Relaxed structures: R-3m AgScO2(01-12) on Fm-3m KCl(100)

2 cells of AgScO2(01-12) on 2 of KCl(100), with [01-1-1] along [001]; the film is strained by −2.5% and −3.4% in the plane and +2.9% along its normal. The learned potential PET-MAD placed the film on the substrate, for up to three pairs of terminations. DFT then relaxed up to 6 Å on each side of the interface, with the rest of the substrate held and the rest of the film rigid, and the same atoms of each slab alone.

The interface (14 Ag, 12 Cl, 12 K, 28 O and 14 Sc atoms), relaxed in r2SCAN+rVV10:
80
Lattice="4.4126 4.4126 0 -4.4126 4.4126 0 0 0 50.4" pbc="T T F"
Cl -0.002 0.002 7.459
K -2.207 2.208 7.485
K 2.205 2.208 7.485
Cl -0.002 4.414 7.459
Cl -2.204 2.209 10.578
Cl 2.209 2.209 10.578
K -4.405 4.418 10.577
K 0.007 4.418 10.577
Cl 0 0 13.702
K -2.206 2.206 13.702
K 2.206 2.206 13.702
Cl 0 4.413 13.702
K 0 0 16.822
Cl -2.206 2.206 16.822
Cl 2.206 2.206 16.822
K 0 4.413 16.822
Cl 0.055 0.06 19.892
K 2.257 2.266 19.907
Cl -0.093 4.327 19.976
K 2.116 6.532 19.985
Cl 2.464 2.474 22.915
K -4.158 4.661 22.908
K -0.244 4.171 23.146
Cl 1.912 6.335 23.251
O -0.067 2.182 25.287
O -2.284 4.388 25.277
Sc -1.979 2.481 25.879
Ag -0.967 5.785 26.045
Sc 0.361 0.409 26.138
Ag 1.327 3.496 26.06
O 2.71 4.907 26.627
O 0.444 7.167 26.625
O -1.62 2.842 27.948
O 0.621 0.666 28.094
Ag -0.258 4.202 28.667
Sc 3.034 5.315 28.672
Sc 0.853 7.492 28.671
Ag 1.978 2.024 28.757
O 3.34 3.388 29.383
O 1.109 5.568 29.38
O -0.928 1.334 30.738
O -3.134 3.54 30.738
Ag 0.428 2.677 31.398
Sc 3.74 3.778 31.398
Ag -1.778 4.883 31.398
Sc 1.534 5.984 31.398
O 1.787 4.015 32.057
O -0.419 6.221 32.057
O 4.047 4.102 33.471
O 1.84 6.309 33.471
Ag 0.99 1.032 34.13
Ag -1.216 3.239 34.13
Sc 2.096 4.34 34.13
Sc -0.111 6.546 34.13
O 2.349 2.371 34.789
O 0.143 4.577 34.789
O 2.402 4.664 36.203
O 0.196 6.871 36.203
Ag -0.654 1.594 36.862
Sc 2.658 2.696 36.863
Ag -2.861 3.801 36.862
Sc 0.451 4.902 36.863
O 0.705 2.933 37.521
O -1.501 5.139 37.521
O 3.063 3.092 38.871
O 0.857 5.299 38.871
Ag 0.014 0.044 39.524
Ag -2.192 2.25 39.524
Sc 1.144 3.379 39.59
Sc -1.063 5.586 39.59
O 1.372 1.401 40.22
O -0.835 3.607 40.22
O 1.491 3.726 41.638
O -0.716 5.932 41.638
Sc 1.639 1.667 42.216
Sc -0.567 3.873 42.216
Ag 2.881 5.122 42.232
Ag 0.675 7.329 42.232
O -0.17 2.065 42.948
O -2.376 4.271 42.948

The strained slab of R-3m AgScO2(01-12) alone (14 Ag, 28 O and 14 Sc atoms), relaxed in r2SCAN+rVV10:
56
Lattice="4.4126 4.4126 0 -4.4126 4.4126 0 0 0 30.72" pbc="T T F"
O -0.083 2.173 6.548
O -2.289 4.379 6.548
Sc 0.31 0.36 7.263
Sc -1.897 2.566 7.263
Ag 1.269 3.526 7.277
Ag -0.937 5.732 7.277
O 2.663 4.918 7.848
O 0.456 7.125 7.848
O 0.584 0.633 9.26
O -1.622 2.84 9.26
Sc 3.019 5.274 9.898
Sc 0.813 7.48 9.898
Ag 1.941 1.988 9.958
Ag -0.265 4.195 9.958
O 3.307 3.355 10.612
O 1.1 5.561 10.612
O -0.953 1.309 11.969
O -3.16 3.515 11.969
Ag 0.402 2.651 12.628
Sc 3.714 3.753 12.628
Ag -1.804 4.858 12.628
Sc 1.508 5.959 12.628
O 1.762 3.99 13.287
O -0.444 6.196 13.287
O 4.021 4.077 14.701
O 1.815 6.284 14.701
Ag 0.964 1.007 15.36
Ag -1.242 3.214 15.36
Sc 2.07 4.315 15.361
Sc -0.136 6.521 15.361
O 2.324 2.346 16.019
O 0.118 4.552 16.019
O 2.377 4.639 17.433
O 0.171 6.846 17.433
Ag -0.68 1.569 18.093
Sc 2.632 2.671 18.093
Ag -2.886 3.776 18.093
Sc 0.426 4.877 18.093
O 0.68 2.908 18.752
O -1.527 5.114 18.752
O 3.038 3.067 20.102
O 0.831 5.274 20.102
Ag -0.011 0.019 20.754
Ag -2.217 2.225 20.754
Sc 1.118 3.354 20.82
Sc -1.088 5.561 20.82
O 1.346 1.376 21.45
O -0.86 3.582 21.45
O 1.465 3.7 22.868
O -0.741 5.907 22.868
Sc 1.614 1.641 23.447
Sc -0.593 3.848 23.447
Ag 2.856 5.097 23.462
Ag 0.649 7.304 23.462
O -0.195 2.04 24.179
O -2.401 4.246 24.179
